Relaxed point defects in HfSn9O20 (C2/m)

Each is one defect in a periodic cell, named by the atoms that it adds and removes. Nearby atoms may have rearranged, and its site needn't be the most stable one. Unless it was free, the lattice is the bulk crystal's, which may come from another functional.

O in place of one Sn atom (Hf3O61Sn26, charge +1, atomic moments summing to 0.7 μB), loosely relaxed in r2SCAN:
90
Lattice="0.3005 -6.7503 -7.4562 -6.939 3.3751 -7.4553 7.54 3.3751 -7.457" pbc="T T T"
O 1.853 -0.016 -20.628
O -0.575 -1.285 -19.468
Sn 0.736 0.002 -18.54
O 2.158 -1.315 -17.898
O 2.17 1.301 -17.896
O 0.152 3.364 -17.487
Sn 3.566 -0.017 -17.09
O -0.236 -0.006 -16.78
O -2.235 -2.064 -16.38
O 5.002 -1.332 -16.381
Sn -2.262 0.014 -16.357
Sn -0.794 3.373 -15.67
O 2.61 -0.032 -15.305
O 0.577 -2.06 -14.898
Hf 0.579 0.019 -14.852
O 0.616 2.078 -14.905
O 0.61 4.716 -14.93
O 5.727 -3.382 -14.512
O -1.437 0.021 -14.48
Sn 1.99 -3.376 -14.156
Sn 2.048 3.388 -14.17
O -1.758 3.414 -13.862
O -4.432 -3.353 -13.751
O -1.714 -3.38 -13.85
O 5.47 -0.027 -13.827
O 3.419 -2.077 -13.399
O -3.816 -1.207 -13.4
Sn 3.44 -0.027 -13.4
O -3.813 1.392 -13.415
O 3.426 1.997 -13.427
O 1.404 -0.029 -12.976
Sn -2.432 0.012 -12.67
Sn 4.842 -3.373 -12.649
O 1.063 3.363 -12.367
O 1.052 -3.41 -12.32
O 6.358 -2.083 -12
O -1.001 -1.338 -11.95
Sn -0.939 3.367 -11.988
Sn -0.981 -3.389 -11.891
Sn 6.288 0.01 -11.935
O -0.973 1.303 -11.946
O 4.271 -0.039 -11.505
O -2.951 3.435 -11.549
O -2.991 -3.393 -11.448
Sn 0.428 -0.016 -11.176
O 3.871 3.363 -10.864
O 3.911 -3.399 -10.832
O -3.344 0.037 -10.822
Sn 1.859 3.36 -10.475
Sn 1.869 -3.369 -10.426
O 1.864 -1.315 -10.432
Sn -5.36 0.004 -10.441
O 1.855 1.302 -10.441
O -5.376 2.101 -10.329
O -0.165 3.395 -10.071
O -0.152 -3.394 -10.005
Sn -3.873 3.383 -9.755
Sn 3.288 0 -9.7
O -0.524 -0.009 -9.367
O 4.713 1.315 -8.96
Sn 4.619 3.365 -8.979
O -2.532 -2.077 -8.942
O 4.715 -1.305 -8.948
Sn -2.55 -0.01 -8.926
O -2.535 2.072 -8.935
O 2.664 -3.352 -8.537
O -4.571 -0.027 -8.545
O 2.619 3.383 -8.545
Sn -1.072 3.37 -8.261
Sn -1.106 -3.381 -8.184
O 2.331 0.023 -7.889
O -4.962 3.391 -7.662
Hf 7.343 3.377 -7.563
Hf 0.306 -0.016 -7.466
O 0.296 2.057 -7.474
O 0.296 -4.715 -7.44
O 0.306 -2.076 -7.442
O -1.713 -0.024 -7.05
Sn 1.73 -3.368 -6.692
Sn 3.153 0.031 -5.999
O -4.06 1.224 -5.983
O 3.127 2.078 -5.96
O 1.121 0.036 -5.544
Sn -2.707 -0.026 -5.241
O 0.76 -3.316 -4.867
O -1.265 -1.302 -4.479
O -1.285 1.316 -4.499
Sn 0.159 0.014 -3.756
O 1.564 1.294 -2.873
O -0.871 0.013 -1.969

O in place of one Sn atom (Hf3O61Sn26, charge -1, atomic moments summing to 0.9 μB), loosely relaxed in r2SCAN:
90
Lattice="0.3005 -6.7503 -7.4562 -6.939 3.3751 -7.4553 7.54 3.3751 -7.457" pbc="T T T"
O 1.534 -0.044 -20.429
O -0.726 -1.325 -19.322
Sn 0.751 0.001 -18.638
O 2.141 -1.314 -17.805
O 2.133 1.317 -17.802
O 0.149 3.392 -17.47
Sn 3.599 0.007 -17.137
O -0.225 -0.004 -16.826
O -2.211 -2.072 -16.402
Sn -2.256 0.004 -16.412
O 5.004 -1.305 -16.316
Sn -0.831 3.398 -15.673
O 2.633 0.022 -15.303
O 0.513 -2.077 -14.882
Hf 0.582 0.012 -14.936
O 0.578 2.067 -14.918
O 0.589 4.677 -14.923
Hf -6.523 -3.357 -14.809
O 5.808 -3.392 -14.481
O -1.427 0.048 -14.522
Sn 1.975 -3.366 -14.156
Sn 1.979 3.388 -14.219
O -1.785 3.416 -13.855
O -1.899 -3.729 -13.825
O 5.449 0.04 -13.798
O -3.307 -3.905 -13.709
O 3.394 -2.051 -13.402
O -3.788 -1.26 -13.444
Sn 3.43 0.023 -13.414
O -3.823 1.377 -13.419
O 3.426 2.167 -13.412
O 1.409 0.036 -13.016
Sn 4.853 -3.376 -12.688
Sn -2.43 -0.025 -12.707
O 1.105 3.434 -12.37
O 0.982 -3.364 -12.34
O -0.952 -1.318 -11.994
O -0.977 1.316 -11.971
Sn -0.95 3.387 -11.977
O 6.204 -2.053 -11.869
Sn 6.27 -0.019 -11.904
Sn -1.041 -3.373 -11.801
O 4.228 0.065 -11.518
O -2.968 3.386 -11.528
O -2.943 -3.367 -11.377
Sn 0.434 0.012 -11.207
O 3.88 -3.37 -10.866
O 3.917 3.412 -10.854
O -3.331 -0.007 -10.834
Sn 1.864 -3.365 -10.457
O 1.86 -1.293 -10.457
Sn -5.359 -0.015 -10.466
O 1.861 1.333 -10.458
O -5.333 2.043 -10.519
Sn 1.9 3.396 -10.445
O -0.13 3.349 -10.078
O -0.138 -3.354 -9.966
Sn 3.272 0.017 -9.696
Sn -3.932 3.371 -9.737
O -0.5 -0.004 -9.373
O 4.701 -1.297 -8.974
O 4.695 1.328 -8.969
O -2.501 2.048 -8.995
O -2.526 -2.05 -8.864
Sn -2.529 -0.01 -8.948
Sn 4.732 3.395 -8.914
O 2.666 -3.344 -8.564
O -4.559 0.039 -8.53
O 2.67 3.37 -8.522
Sn -1.098 3.354 -8.3
Sn -1.104 -3.374 -8.148
O -4.981 3.333 -8.061
O 2.324 0.041 -7.881
O 0.261 2.074 -7.462
O 0.289 -4.672 -7.436
O 0.322 -2.064 -7.419
Hf 0.31 -0.023 -7.446
O -1.721 -0.002 -7.031
Sn 1.751 -3.424 -6.695
Sn 3.121 0.021 -5.954
O -3.929 1.423 -6.045
O 3.09 2.078 -5.949
O 1.085 0.04 -5.546
Sn -2.611 -0.027 -5.184
O 0.736 -3.395 -4.88
O -1.235 -1.33 -4.462
O -1.245 1.306 -4.446
Sn 0.163 -0.005 -3.682
O 1.593 1.328 -3.035
O -0.806 -0.003 -1.889

O in place of one Sn atom (Hf3O61Sn26, charge -3, atomic moments summing to 0.9 μB), loosely relaxed in r2SCAN:
90
Lattice="0.3005 -6.7503 -7.4562 -6.939 3.3751 -7.4553 7.54 3.3751 -7.457" pbc="T T T"
O 1.799 -0.696 -20.412
O -0.641 -1.306 -19.351
Sn 0.731 -0.002 -18.514
O 2.122 -1.317 -17.761
O 2.125 1.306 -17.791
O 0.151 3.369 -17.488
Sn 3.636 0 -17.152
O -0.249 0.027 -16.772
O -2.192 -2.054 -16.484
Sn -2.274 -0.018 -16.395
O 5.018 -1.327 -16.311
Sn -0.79 3.363 -15.651
O 2.652 0.007 -15.325
O 0.674 -2.046 -14.983
O 0.607 4.652 -14.958
Hf 0.619 -0.009 -14.887
O 0.624 2.056 -14.893
O 5.859 -3.406 -14.477
O -1.417 0.018 -14.51
Sn 2.013 -3.374 -14.174
Sn 2.049 3.387 -14.171
O -1.648 -3.383 -13.872
O 5.507 -0.037 -13.826
O -1.751 3.409 -13.83
O -3.807 -1.243 -13.5
O 3.45 -2.067 -13.428
Sn 3.476 -0.011 -13.439
O -3.8 1.368 -13.433
O 3.452 2.01 -13.408
O -5.84 -2.647 -12.97
O 1.433 -0.015 -12.995
Sn 4.882 -3.375 -12.691
Sn -2.421 -0.061 -12.706
O 1.039 -3.347 -12.383
O 1.067 3.35 -12.324
Sn -1.094 -3.368 -11.998
O -0.948 -1.288 -11.955
O -0.98 1.304 -11.961
O 6.275 -2.071 -11.883
Sn 6.285 0.014 -11.931
Sn -0.948 3.359 -11.914
O 4.263 -0.032 -11.513
O -2.965 3.407 -11.535
O -2.965 -3.366 -11.391
Sn 0.443 0.002 -11.195
O 3.899 -3.353 -10.88
O -3.334 -0.029 -10.851
O 3.908 3.373 -10.816
O -5.332 2.043 -10.562
Sn 1.842 -3.373 -10.504
Sn -5.356 -0.01 -10.469
O 1.875 -1.3 -10.45
O 1.877 1.31 -10.438
Sn 1.885 3.379 -10.412
O -0.167 -3.346 -10.071
O -0.147 3.36 -10.011
Sn 3.302 -0.004 -9.699
Sn -3.929 3.373 -9.728
O -0.501 -0.016 -9.378
O 4.733 1.298 -8.961
O -2.482 2.054 -9.039
O 4.719 -1.318 -8.942
Sn -2.537 0.014 -8.938
Sn 4.756 3.373 -8.917
O -2.524 -2.04 -8.843
O 2.653 -3.332 -8.602
O -4.565 -0.009 -8.567
O 2.719 3.343 -8.516
Sn -1.078 -3.37 -8.227
Sn -1.125 3.374 -8.166
O -5 3.362 -8.104
O 2.356 0.005 -7.886
O 0.316 -4.664 -7.547
O 0.326 -2.055 -7.454
Hf 0.31 0.008 -7.464
O 0.379 2.05 -7.534
Hf -6.757 3.368 -7.449
O -1.7 0.017 -7.045
Sn 1.74 -3.394 -6.741
Sn 3.149 0.013 -5.967
O -4.11 1.243 -6.006
O 3.143 2.068 -5.964
O 1.108 0.022 -5.571
Sn -2.713 0.066 -5.225
O 0.749 -3.378 -4.904
O -1.286 -1.303 -4.486
O -1.255 1.298 -4.459
Sn 0.152 0 -3.729
O 1.603 1.326 -3.097
O -0.773 -0.021 -1.892

Hf in place of one O atom (Hf4O59Sn27, charge +2), loosely relaxed in r2SCAN:
90
Lattice="0.3005 -6.7503 -7.4562 -6.939 3.3751 -7.4553 7.54 3.3751 -7.457" pbc="T T T"
O 1.358 -0.153 -20.471
O -0.8 -1.298 -19.217
Sn 0.683 0.007 -18.586
O 2.272 -1.27 -18.063
O 2.24 1.276 -17.979
O 0.116 3.307 -17.444
Sn 3.583 -0.003 -16.984
O -0.136 0.041 -16.753
Sn -2.133 0.154 -16.65
O -2.194 -2.08 -16.48
O 4.96 -1.318 -16.199
Sn -0.808 3.446 -15.639
O 2.519 0.031 -15.275
O 0.616 -2.055 -14.974
O 0.7 4.697 -15.017
Hf 0.513 -0.022 -14.754
O 0.495 2.041 -14.827
Hf -3.142 -1.887 -14.641
O -1.623 -0.258 -14.594
O 5.864 -3.408 -14.515
Sn 2.02 -3.316 -14.173
Sn 1.989 3.323 -14.167
O -1.703 -3.156 -13.939
O 5.487 0.017 -13.788
O -1.757 3.514 -13.843
O 3.465 -2.033 -13.473
Sn 3.449 0.002 -13.402
O -3.807 1.482 -13.436
O 3.417 2.039 -13.405
O 1.418 -0.064 -12.938
Sn -4.133 -3.591 -12.758
Sn 4.882 -3.341 -12.738
Sn -2.492 0.149 -12.569
O 1.057 3.422 -12.36
O 1.07 -3.303 -12.338
O -0.935 1.327 -12.028
Sn -0.946 3.412 -11.97
Sn -0.939 -3.35 -11.937
O -1.021 -1.278 -11.935
Sn 6.239 0.015 -11.882
O 6.19 -2.048 -11.812
O -2.96 3.322 -11.569
O 4.222 0.01 -11.491
O -2.815 -3.554 -11.206
Sn 0.434 -0.028 -11.141
O 3.84 -3.305 -10.932
O -3.395 0.067 -10.769
O 3.918 3.385 -10.849
O 1.846 1.321 -10.462
Sn 1.906 3.377 -10.48
Sn 1.857 -3.4 -10.411
Sn -5.42 -0.029 -10.368
O -5.45 2.036 -10.407
O 1.846 -1.332 -10.316
O -0.115 3.382 -10.08
O -0.143 -3.408 -9.999
Sn -3.949 3.267 -9.843
Sn 3.272 0.055 -9.687
O -0.538 0.041 -9.353
O 4.713 1.347 -8.961
O 4.689 -1.251 -8.902
Sn -2.552 -0.02 -8.888
O -2.528 2.059 -8.949
Sn 4.693 3.399 -8.935
O -2.526 -2.063 -8.843
O 2.654 3.407 -8.562
O 2.845 -3.618 -8.477
O -4.579 -0.073 -8.501
Sn -0.998 3.279 -8.287
Sn -1.089 -3.398 -8.161
O -4.832 3.595 -7.991
O 2.322 0.069 -7.888
O 0.341 -2.058 -7.463
O 0.346 -4.668 -7.414
Hf 0.307 0.003 -7.442
O 0.348 2.06 -7.431
O -1.728 0.012 -7.021
Sn 1.697 -3.27 -6.583
Sn 3.142 0.122 -6.006
O 3.127 2.132 -5.976
O -4.143 1.251 -5.924
O 1.112 0.005 -5.554
Sn -2.687 -0.024 -5.216
O 0.724 -3.379 -4.809
O -1.246 1.342 -4.588
O -1.268 -1.305 -4.457
Sn 0.13 0.038 -3.76
O 1.611 1.3 -3.071
O -0.834 0.081 -1.946
Hf 0.048 0.02 -0.083

Hf in place of one O atom (Hf4O59Sn27, charge +4), loosely relaxed in r2SCAN:
90
Lattice="0.3005 -6.7503 -7.4562 -6.939 3.3751 -7.4553 7.54 3.3751 -7.457" pbc="T T T"
O 1.713 0.08 -20.431
O -0.667 -1.261 -19.516
Sn 0.718 -0.003 -18.635
O 2.155 -1.298 -17.95
O 2.086 1.291 -17.801
O 0.091 3.505 -17.495
Sn 3.541 -0.007 -17.151
O -0.312 -0.034 -16.858
O 4.95 -1.365 -16.484
O -2.371 -2.087 -16.365
Sn -2.332 0 -16.436
Sn -0.83 3.361 -15.679
O 2.587 -0.078 -15.344
Hf 0.544 0.061 -14.977
O 0.61 2.088 -15.013
O 0.5 -2.001 -14.9
O 0.534 4.674 -14.854
Hf 0.614 6.698 -14.863
O 5.802 -3.279 -14.539
O -1.492 0.053 -14.514
Sn 1.982 -3.192 -14.294
Sn 1.979 3.38 -14.163
O 5.456 -0.085 -13.861
O -1.729 -3.439 -13.756
O -1.788 3.295 -13.831
Sn 3.414 0.054 -13.47
O 3.433 2.085 -13.474
O 3.404 -2.015 -13.42
O -3.742 -1.392 -13.426
Sn -3.77 -3.433 -13.346
O -3.869 1.217 -13.323
O 1.375 0.136 -13.066
Sn 4.932 -3.213 -12.76
Sn -2.37 -0.07 -12.656
O 1.129 -3.483 -12.383
O 0.981 3.306 -12.355
Sn 6.269 0.011 -11.959
O 6.274 -2.012 -11.885
O -0.869 -1.28 -11.906
Sn -1.039 3.463 -11.901
Sn -0.91 -3.386 -11.807
O -1.118 1.384 -11.827
Sn 2.54 -4.724 -11.671
O 4.264 0.126 -11.578
O -2.964 -3.351 -11.461
O -3.204 3.639 -11.549
Sn 0.446 0.208 -11.277
O 3.912 -3.469 -10.954
O 3.879 3.268 -10.851
O -3.351 -0.107 -10.838
O 1.953 -1.148 -10.656
O -5.352 1.976 -10.48
Sn 1.822 3.436 -10.484
Sn -5.395 -0.066 -10.368
O 1.816 1.403 -10.373
O -0.22 3.483 -10.02
Sn 3.337 0.145 -9.798
Sn -3.973 3.172 -9.57
O -0.318 -0.304 -9.276
Hf 1.155 -2.074 -9.17
O 4.645 -1.29 -9.007
Sn -2.529 -0.082 -8.967
O -2.42 1.991 -9.022
Sn 4.654 3.363 -8.953
O -2.616 -2.097 -8.861
O 4.616 1.32 -8.789
O 2.639 3.432 -8.582
O 2.581 -3.235 -8.479
O -4.553 0.085 -8.508
Sn -1.21 -3.504 -8.227
Sn -1.171 3.431 -8.179
O 2.173 -0.278 -8.01
O -4.899 3.227 -7.79
O 0.327 -4.704 -7.485
O 0.324 2.115 -7.52
O 0.344 -2.02 -7.3
Hf 0.171 0.179 -7.21
O -1.794 0.079 -7.054
Sn 1.706 -3.556 -6.552
Sn 3.18 -0.193 -6.162
O 3.121 2.081 -6.05
O -4.177 1.294 -5.854
O 1.255 0.27 -5.415
Sn -2.735 0.012 -5.2
O 0.747 -3.447 -4.816
O -1.207 -1.319 -4.681
O -1.212 1.257 -4.446
Sn 0.057 -0.179 -3.609
O 1.403 1.157 -2.696
O -0.875 -0.125 -1.857

Hf in place of one O atom (Hf4O59Sn27, charge +6), loosely relaxed in r2SCAN:
90
Lattice="0.3005 -6.7503 -7.4562 -6.939 3.3751 -7.4553 7.54 3.3751 -7.457" pbc="T T T"
O 1.721 0.016 -20.372
O -0.694 -1.222 -19.303
Sn 0.634 0.163 -18.534
O 2.158 -1.241 -17.869
O 2.133 1.357 -17.856
O 0.133 3.343 -17.479
Sn 3.55 0.168 -16.981
O -0.246 0.017 -16.705
Sn -2.23 0.167 -16.482
O -2.262 -2.077 -16.354
O 4.922 -1.263 -16.368
Sn -0.784 3.503 -15.661
O 2.525 0.049 -15.254
O 0.593 -2.071 -14.988
Hf -6.589 -3.34 -14.897
O 0.72 4.709 -14.93
Hf 0.547 -0.051 -14.775
O 0.473 2.033 -14.834
Hf -3.205 -2.041 -14.592
O 5.864 -3.36 -14.504
O -1.732 -0.325 -14.408
Sn 2.029 3.212 -14.286
Sn 2.012 -3.319 -14.152
O -1.789 -3.225 -13.921
O -1.755 3.486 -13.851
O 5.479 0.045 -13.824
O 3.451 -2.06 -13.444
Sn 3.453 -0.04 -13.382
O -3.807 1.302 -13.404
O 3.412 1.993 -13.4
O 1.429 -0.131 -12.942
Sn 4.851 -3.35 -12.714
Sn -2.254 0.383 -12.493
O 0.983 -3.291 -12.373
O 1.263 3.692 -12.343
Sn 2.8 5.491 -12.207
O -0.671 1.452 -12.054
Sn -1.051 -3.349 -11.953
Sn -0.852 3.522 -12.019
O 6.186 -2.016 -11.89
O -1.057 -1.237 -11.906
Sn 6.241 0.021 -11.907
O -2.891 3.25 -11.578
O -3.1 -3.314 -11.5
O 4.236 -0.013 -11.488
Sn 0.51 -0.112 -11.14
O 3.802 3.673 -10.997
O -3.366 0.042 -10.88
O 3.84 -3.354 -10.817
Sn 1.814 -3.422 -10.506
O 1.897 1.259 -10.455
Sn -5.405 0.034 -10.431
O -5.437 2.065 -10.447
O 1.88 -1.389 -10.266
Sn 1.853 3.25 -10.332
O -0.192 -3.447 -10.053
O -0.141 3.408 -10.093
Sn -3.944 3.266 -9.858
Sn 3.322 0.022 -9.67
O -0.511 0.13 -9.414
Sn -2.512 0.006 -8.958
O 4.739 1.396 -9.032
O -2.522 2.072 -8.985
Sn 4.729 3.449 -8.964
O -2.48 -2.027 -8.945
O 4.713 -1.236 -8.842
O -4.535 -0.097 -8.595
O 2.713 3.361 -8.525
Sn -1.018 3.277 -8.279
O 2.802 -3.715 -8.213
Sn -1.134 -3.429 -8.213
O 2.376 -0.006 -7.855
O -4.833 3.537 -7.949
O 0.22 -1.978 -7.645
Hf 0.332 0.071 -7.508
O 0.375 2.086 -7.48
O 0.354 -4.626 -7.375
O -1.676 -0.007 -7.092
Sn 1.523 -3.051 -6.694
O -3.976 1.181 -6.257
Sn 3.147 0.087 -5.972
O 3.091 2.108 -5.894
O 1.11 -0.081 -5.575
Sn -2.616 -0.132 -5.323
O 0.769 -3.406 -4.884
O -1.316 1.335 -4.578
O -1.261 -1.312 -4.418
Sn 0.121 0.076 -3.753
O 1.637 1.302 -3.072
O -0.786 0.118 -1.901

Hf in place of one O atom (Hf4O59Sn27, charge +3, atomic moments summing to 0.8 μB), loosely relaxed in r2SCAN:
90
Lattice="0.3005 -6.7503 -7.4562 -6.939 3.3751 -7.4553 7.54 3.3751 -7.457" pbc="T T T"
O 1.418 -0.022 -20.474
O -0.752 -1.285 -19.263
Sn 0.67 0.052 -18.582
O 2.333 -1.238 -18.184
O 2.216 1.295 -17.95
O 0.113 3.316 -17.438
Sn 3.577 0.045 -16.977
O -0.14 0.007 -16.747
Sn -2.137 0.171 -16.645
O -2.194 -2.076 -16.474
O 4.964 -1.296 -16.272
Sn -0.814 3.464 -15.636
O 2.506 0.003 -15.28
O 0.702 4.701 -14.98
O 0.576 -2.076 -14.931
O 0.473 2.026 -14.836
Hf 0.503 -0.036 -14.741
Hf -3.124 -1.894 -14.65
O -1.644 -0.269 -14.582
O 5.868 -3.388 -14.522
Sn 2.019 -3.331 -14.175
Sn 1.979 3.269 -14.186
O -1.777 -3.19 -13.903
O 5.485 0.007 -13.794
O -1.76 3.505 -13.841
O 3.465 -2.048 -13.482
Sn 3.449 -0.02 -13.4
O -3.81 1.45 -13.421
O 3.417 2.016 -13.411
O 1.426 -0.064 -12.937
Sn -4.187 -3.775 -12.673
Sn 4.878 -3.352 -12.744
Sn -2.477 0.151 -12.551
O 1.07 3.434 -12.371
O 1.081 -3.325 -12.335
O -0.998 -1.269 -11.959
O -0.923 1.335 -12.022
Sn -0.939 3.419 -11.973
Sn -0.923 -3.341 -11.944
Sn 6.237 0.015 -11.881
O 6.172 -2.043 -11.81
O -2.957 3.329 -11.561
O 4.223 0.012 -11.491
O -2.843 -3.369 -11.262
Sn 0.443 -0.031 -11.137
O 3.845 -3.327 -10.928
O 3.914 3.405 -10.869
O -3.395 0.076 -10.764
O 1.847 1.319 -10.456
Sn 1.906 3.365 -10.492
Sn 1.86 -3.398 -10.402
Sn -5.424 -0.01 -10.367
O -5.459 2.05 -10.376
O 1.853 -1.334 -10.311
O -0.107 3.417 -10.08
O -0.149 -3.394 -10.009
Sn -3.947 3.268 -9.832
Sn 3.276 0.056 -9.685
O -0.538 0.045 -9.354
O 4.706 1.364 -8.962
O 4.693 -1.241 -8.897
Sn -2.549 -0.015 -8.883
O -2.528 2.063 -8.941
Sn 4.685 3.414 -8.944
O -2.523 -2.053 -8.836
O 2.643 3.445 -8.577
O 2.851 -3.628 -8.462
O -4.58 -0.084 -8.504
Sn -0.999 3.267 -8.287
Sn -1.089 -3.394 -8.166
O 2.331 0.061 -7.882
O -4.807 3.571 -7.911
O 0.349 -2.068 -7.46
O 0.344 -4.67 -7.445
Hf 0.319 -0.012 -7.45
O 0.34 2.052 -7.429
O -1.716 0.001 -7.021
Sn 1.69 -3.299 -6.579
Sn 3.144 0.101 -6
O -4.114 1.203 -5.986
O 3.132 2.119 -5.988
O 1.114 0.01 -5.548
Sn -2.669 -0.072 -5.224
O 0.722 -3.384 -4.805
O -1.281 1.351 -4.567
O -1.252 -1.31 -4.451
Sn 0.129 0.055 -3.762
O 1.602 1.297 -3.019
O -0.842 0.082 -1.955
Hf 0.04 0.026 -0.114

Hf in place of one O atom (Hf4O59Sn27, charge +5, atomic moments summing to 0.7 μB), loosely relaxed in r2SCAN:
90
Lattice="0.3005 -6.7503 -7.4562 -6.939 3.3751 -7.4553 7.54 3.3751 -7.457" pbc="T T T"
O 1.715 -0.015 -20.375
O -0.687 -1.23 -19.302
Sn 0.645 0.165 -18.555
O 2.163 -1.25 -17.87
O 2.152 1.351 -17.87
O 0.128 3.332 -17.463
Sn 3.561 0.164 -16.97
O -0.219 0.036 -16.729
Sn -2.209 0.163 -16.542
O -2.243 -2.061 -16.376
O 4.937 -1.257 -16.344
Sn -0.798 3.498 -15.658
O 2.518 0.056 -15.257
O 0.596 -2.078 -14.986
Hf -6.58 -3.354 -14.909
O 0.725 4.694 -14.941
Hf 0.522 -0.051 -14.778
O 0.462 2.03 -14.82
Hf -3.199 -2.008 -14.576
O 5.868 -3.382 -14.508
O -1.699 -0.303 -14.478
Sn 2.023 3.203 -14.276
Sn 1.998 -3.339 -14.139
O -1.794 -3.213 -13.903
O -1.753 3.52 -13.851
O 5.473 0.059 -13.817
O 3.453 -2.063 -13.473
Sn 3.444 -0.048 -13.386
O -3.795 1.387 -13.43
O 3.407 1.988 -13.387
O 1.415 -0.121 -12.95
Sn 4.857 -3.353 -12.726
Sn -2.335 0.303 -12.54
O 0.995 -3.299 -12.346
O 1.251 3.679 -12.341
Sn 2.816 5.492 -12.205
O -0.76 1.416 -12.058
Sn -0.872 3.5 -12.011
Sn -1.039 -3.354 -11.939
O 6.197 -2.012 -11.91
O -1.064 -1.253 -11.921
Sn 6.242 0.028 -11.901
O -2.902 3.31 -11.565
O -3.085 -3.337 -11.47
O 4.234 -0.016 -11.493
Sn 0.478 -0.093 -11.152
O 3.798 3.674 -10.994
O 3.851 -3.323 -10.876
O -3.371 0.077 -10.849
Sn 1.832 -3.405 -10.451
O 1.888 1.269 -10.481
Sn -5.408 0.035 -10.421
O -5.434 2.073 -10.425
O 1.865 -1.36 -10.285
Sn 1.846 3.257 -10.328
O -0.148 3.385 -10.089
O -0.188 -3.43 -10.035
Sn -3.942 3.292 -9.844
Sn 3.312 0.026 -9.678
O -0.509 0.097 -9.399
O 4.736 1.401 -9.045
O -2.532 2.076 -8.967
Sn 4.728 3.455 -8.961
O -2.47 -2.024 -8.935
O 4.709 -1.235 -8.86
Sn -2.515 0.013 -8.948
O -4.54 -0.116 -8.58
O 2.707 3.361 -8.523
O 2.797 -3.661 -8.385
Sn -1.028 3.278 -8.269
Sn -1.107 -3.407 -8.187
O 2.376 0.049 -7.867
O -4.832 3.56 -7.939
O 0.31 -2.035 -7.555
Hf 0.35 0.018 -7.495
O 0.354 2.066 -7.473
O 0.328 -4.664 -7.382
O -1.671 -0.036 -7.084
Sn 1.626 -3.205 -6.652
O -3.975 1.173 -6.254
Sn 3.145 0.096 -5.972
O 3.098 2.112 -5.914
O 1.103 -0.026 -5.564
Sn -2.616 -0.135 -5.317
O 0.741 -3.372 -4.854
O -1.324 1.335 -4.564
O -1.268 -1.305 -4.399
Sn 0.127 0.081 -3.749
O 1.63 1.313 -3.07
O -0.788 0.106 -1.904

Sn in place of one O atom (Hf3O59Sn28, charge +2), loosely relaxed in r2SCAN:
90
Lattice="0.3005 -6.7503 -7.4562 -6.939 3.3751 -7.4553 7.54 3.3751 -7.457" pbc="T T T"
O 1.324 -0.051 -20.445
O -0.773 -1.286 -19.262
Sn 0.622 0.067 -18.549
O 2.318 -1.245 -18.159
O 2.186 1.289 -17.916
O 0.149 3.346 -17.48
Sn 3.6 0.074 -16.968
O -0.215 -0.038 -16.742
Sn -2.232 0.108 -16.482
O 4.965 -1.3 -16.255
O -2.342 -2.041 -16.205
Sn -0.8 3.439 -15.661
O 2.548 0.001 -15.281
O 0.621 -2.05 -14.951
O 0.678 4.679 -14.965
O 0.531 2.034 -14.899
Hf 0.538 -0.027 -14.776
O 5.809 -3.394 -14.517
O -1.529 -0.041 -14.498
Sn -3.37 -2.126 -14.263
Sn 2.023 -3.339 -14.189
Sn 2.004 3.26 -14.219
O -1.648 -3.262 -13.882
O 5.489 -0.013 -13.808
O -1.76 3.433 -13.842
O 3.435 -2.055 -13.432
Sn 3.46 -0.032 -13.392
O -3.812 1.383 -13.393
O 3.439 1.99 -13.446
O 1.427 -0.015 -12.951
Sn 4.854 -3.359 -12.715
Sn -4.253 -3.914 -12.558
Sn -2.349 0.204 -12.608
O 1.071 -3.324 -12.362
O 1.087 3.431 -12.373
O -0.983 -1.25 -11.968
Sn -0.928 3.448 -11.966
Sn -0.935 -3.355 -11.941
Sn 6.274 0.003 -11.917
O -0.88 1.388 -11.939
O 6.159 -2.032 -11.827
O 4.251 0.046 -11.496
O -2.953 3.363 -11.539
O -2.815 -3.41 -11.196
Sn 0.467 -0.019 -11.147
O 3.884 -3.374 -10.877
O -3.352 -0.015 -10.861
O 3.912 3.401 -10.882
Sn 1.868 -3.368 -10.459
O -5.398 2.049 -10.475
Sn 1.896 3.358 -10.474
O 1.882 -1.304 -10.397
Sn -5.387 -0.002 -10.437
O 1.857 1.326 -10.423
O -0.125 3.484 -10.055
O -0.141 -3.365 -10.024
Sn -3.964 3.329 -9.797
Sn 3.299 0.037 -9.689
O -0.521 0.033 -9.372
O 4.711 1.352 -8.955
O -2.509 2.089 -8.997
Sn 4.694 3.41 -8.958
O 4.728 -1.257 -8.939
Sn -2.533 0.016 -8.93
O -2.518 -2.022 -8.812
O 2.695 -3.374 -8.552
O -4.558 -0.039 -8.562
O 2.66 3.45 -8.577
Sn -1.034 3.332 -8.25
Sn -1.094 -3.391 -8.189
O -4.943 3.486 -8.014
O 2.348 0 -7.878
O 0.335 -4.666 -7.458
O 0.284 -2.03 -7.464
Hf 0.315 0.026 -7.461
O 0.364 2.071 -7.498
O -1.711 0.039 -7.048
Sn 1.687 -3.257 -6.72
Sn 3.145 0.073 -5.982
O -4.098 1.132 -6.003
O 3.124 2.1 -5.988
O 1.119 0.01 -5.564
Sn -2.649 -0.102 -5.241
O 0.78 -3.443 -4.889
O -1.216 -1.328 -4.485
O -1.271 1.319 -4.549
Sn 0.145 0.047 -3.753
O 1.603 1.324 -3.068
O -0.836 0.047 -1.946
Hf 0.002 0.009 -0.052
